Relaxed surfaces of YS2 (P21/c)

Miller indices refer to the conventional cell with roughly a = 7.8 Å, b = 3.9 Å, c = 7.8 Å, beta = 90.2°. A slab's termination, or an adsorbate's site, needn't be the most stable one. Unless it was free, the lattice is the bulk crystal's, which may come from another functional.

A (101) slab (32 S and 16 Y atoms), relaxed in r2SCAN with the first 16 atoms held:
48
Lattice="7.8171 0 0 3.9085 11.1206 0 0 0 26.5207" pbc="T T F"
Y 3.081 5.072 11.287
Y 6.989 5.072 11.287
Y 5.035 8.92 12.443
Y 8.944 8.92 12.443
S 0.626 0.685 12.663
S 4.534 0.685 12.663
S 4.838 4.183 13.23
S 8.746 4.183 13.23
S 2.979 7.042 13.29
S 6.888 7.042 13.29
S 7.191 10.541 13.857
S 11.1 10.541 13.857
Y 2.782 2.305 14.077
Y 6.69 2.305 14.077
Y 4.736 6.153 15.233
Y 8.645 6.153 15.233
S 8.611 6.86 6.93
S 9.041 4.968 7.712
S 4.817 9.662 7.72
S 8.746 10.11 7.947
S 3.14 5.343 8.446
Y 10.585 8.102 8.547
Y 6.899 8.259 8.603
S 5.542 3.474 9.542
Y 0.808 0.327 9.749
Y 4.548 0.798 9.895
S 2.371 2.366 10.355
S 5.058 6.905 10.384
S 8.785 6.928 10.493
S 10.733 9.761 10.686
S 6.773 9.909 10.684
S 6.7 2.237 10.818
S 8.934 8.989 15.703
S 1.044 1.317 15.836
S 4.901 1.464 15.835
S 6.849 4.297 16.028
S 2.759 4.321 16.137
S 5.446 8.859 16.166
Y 11.087 10.427 16.626
Y 7.009 10.898 16.772
S 10.092 7.751 16.979
Y 8.735 2.967 17.918
Y 5.049 3.123 17.974
S 4.677 5.883 18.075
S 6.888 1.116 18.574
S 3 1.564 18.801
S 6.593 6.258 18.809
S 7.023 4.365 19.591
